Relaxed surfaces of K3Mn2Cl5H2 (Immm)

Miller indices refer to the conventional cell with roughly a = 3.8 Å, b = 5.2 Å, c = 26.7 Å. A slab's termination, or an adsorbate's site, needn't be the most stable one. Unless it was free, the lattice is the bulk crystal's, which may come from another functional.

A (110) slab (20 Cl, 8 H, 12 K and 8 Mn atoms), relaxed in r2SCAN+rVV10:
48
Lattice="6.3432 0 0 -3.1716 13.2204 0 0 0 27.7335" pbc="T T F"
Cl 1.636 2.528 7.717
H -1.722 10.676 8.365
K -0.373 13.157 9.011
K 2.779 4.979 9.14
K -0.43 8.308 9.116
Cl 6.023 0.026 9.23
Cl -0.39 5.081 9.234
Cl 2.774 8.138 9.227
Mn 0.08 2.576 9.484
Mn 3.333 10.646 9.516
Cl 1.014 10.721 10.62
Cl 4.195 2.502 10.672
H 1.123 2.616 10.928
H -2.148 10.623 11.084
Cl 2.246 0.001 12.3
K -0.97 4.954 12.299
Cl 2.226 5.176 12.315
Cl -0.932 8.063 12.308
K 2.217 8.325 12.314
K 2.212 13.172 12.303
Mn 2.292 2.608 12.358
Mn -0.864 10.623 12.392
Cl 0.209 2.5 13.795
H 0.296 10.621 13.847
H 3.369 2.599 13.886
Cl 3.456 10.721 13.939
Mn 4.529 2.597 15.342
K 1.453 0.048 15.431
K 1.448 4.895 15.42
Cl 4.596 5.157 15.426
Cl 1.439 8.044 15.419
K -1.708 8.267 15.434
Mn 1.373 10.612 15.376
Cl 1.419 13.219 15.434
H -0.53 2.597 16.65
H 2.542 10.605 16.805
Cl 2.651 2.5 17.113
Cl -0.53 10.718 17.061
Mn 0.332 2.574 18.217
Mn 3.584 10.644 18.25
Cl 0.89 5.083 18.506
Cl 4.055 8.14 18.499
Cl -2.358 13.194 18.503
K 4.095 4.913 18.618
K 0.886 8.241 18.594
K 4.038 0.063 18.722
H 5.387 2.544 19.368
Cl 2.029 10.692 20.016

A (001) slab (10 Cl, 4 H, 6 K and 4 Mn atoms), relaxed in r2SCAN+rVV10:
24
Lattice="6.3432 0 0 -1.7856 6.0867 0 0 0 25.9217" pbc="T T F"
Cl 0 0 7.781
Cl 2.279 3.043 7.781
K 3.172 0 8.042
K -0.893 3.043 8.042
Mn 0 0 10.338
Mn 2.279 3.043 10.338
H 1.139 1.522 10.359
Cl 4.311 1.522 10.449
Cl 0.247 4.565 10.449
H 3.418 4.565 10.359
Cl 0 0 12.961
K 3.172 0 12.961
K -0.893 3.043 12.961
Cl 2.279 3.043 12.961
Cl 4.311 1.522 15.473
Cl 0.247 4.565 15.473
Mn 0 0 15.583
H 1.139 1.522 15.563
Mn 2.279 3.043 15.583
H 3.418 4.565 15.563
K 3.172 0 17.879
K -0.893 3.043 17.879
Cl 0 0 18.141
Cl 2.279 3.043 18.141

A (001) slab (20 Cl, 8 H, 12 K and 8 Mn atoms), relaxed in r2SCAN+rVV10 with the first 28 atoms held:
48
Lattice="6.3432 0 0 -1.7856 6.0867 0 0 0 39.1421" pbc="T T F"
Cl 0 0 12.961
K 3.172 0 12.961
K -0.893 3.043 12.961
Cl 2.279 3.043 12.961
Cl 4.311 1.522 15.477
Cl 0.247 4.565 15.477
Mn 0 0 15.569
H 1.139 1.522 15.566
Mn 2.279 3.043 15.569
H 3.418 4.565 15.566
K 3.172 0 17.913
K -0.893 3.043 17.913
Cl 0 0 18.142
Cl 2.279 3.043 18.142
Cl 3.172 0 21
Cl -0.893 3.043 21
K 0 0 21.229
K 2.279 3.043 21.229
Mn 3.172 0 23.573
H 4.311 1.522 23.576
Mn -0.893 3.043 23.573
H 0.247 4.565 23.576
Cl 1.139 1.522 23.665
Cl 3.418 4.565 23.665
K 0 0 26.181
Cl 3.172 0 26.181
Cl -0.893 3.043 26.181
K 2.279 3.043 26.181
Cl 0 0 7.781
Cl 2.279 3.043 7.781
K 3.172 0 8.042
K -0.893 3.043 8.042
Mn 0 0 10.338
Mn 2.279 3.043 10.338
H 1.139 1.522 10.359
Cl 4.311 1.522 10.449
Cl 0.247 4.565 10.449
H 3.418 4.565 10.359
Cl 1.139 1.522 28.693
Cl 3.418 4.565 28.693
Mn 3.172 0 28.804
H 4.311 1.522 28.783
Mn -0.893 3.043 28.804
H 0.247 4.565 28.783
K 0 0 31.1
K 2.279 3.043 31.1
Cl 3.172 0 31.361
Cl -0.893 3.043 31.361
